Crystal record: Sc3AsSe2 (C2/m)

The starting structure is a guess, made by putting other elements into another crystal's structure, and relaxing or resizing it with learned potentials.

Method
We optimised the atoms and lattice with plane-wave r2SCAN in VASP, keeping the symmetry. We then ran vdW-DF2 (VASP) on the result. For comparison we relaxed it with PBEsol (Quantum ESPRESSO) and the machine-learned potential PET-MAD-S 1.6.

Computing times, on virtual CPUs of a shared Intel Xeon server
Method | k-points | One run
r2SCAN (VASP) | 6×6×5 | not given
PBEsol (Quantum ESPRESSO) | 6×6×5 | 4.5 min on 8 CPUs
vdW-DF2 (VASP) | 6×6×5 | not given
PET-MAD-S 1.6 | n/a | under 1 s on 1 CPU
One run is the wall time to compute the 12-atom cell from scratch, at fixed geometry with those k-points, plus any analysis of its bands, orbitals and charges, which differs between methods.

vdW-DF2 is the second nonlocal van der Waals functional, made for molecules. The density of states is a broadened average over interpolated bands, and can be 20% or more from the value at the Fermi level itself.

Structure
data_Sc3AsSe2
_symmetry_space_group_name_H-M 'C2/m'
_symmetry_Int_Tables_number 12
_cell_length_a 6.699
_cell_length_b 11.609
_cell_length_c 6.735
_cell_angle_alpha 90
_cell_angle_beta 109.4
_cell_angle_gamma 90
loop_
_atom_site_label
_atom_site_fract_x
_atom_site_fract_y
_atom_site_fract_z
Sc1 0.7354 0 0.2383
Sc2 0.2513 0.1715 0.2377
As1 0 0.3331 0
Se1 0 0 0
Se2 0 0.5 0.5
Se3 0 0.1644 0.5

Stability
At 0 K, PET-MAD-S 1.6 finds no imaginary vibration at the zone centre.

Properties
Method | Formation energy (eV/atom) | Volume per atom (Å³) | Bulk modulus (GPa) | Density of states within 0.4 eV of E_F (states/eV per atom)
r2SCAN | −1.795 | 20.58 | n/a | 0.48
PBEsol | −1.635 | 19.75 | n/a | 0.47
PET-MAD-S 1.6 | −1.792 | 20.48 | 82 | n/a
vdW-DF2 | n/a | n/a | n/a | 0.54

It has no band gap in r2SCAN, and the states at the Fermi level are mainly Sc d. r2SCAN in the program GPAW has no result, as it didn't converge within the allowed steps.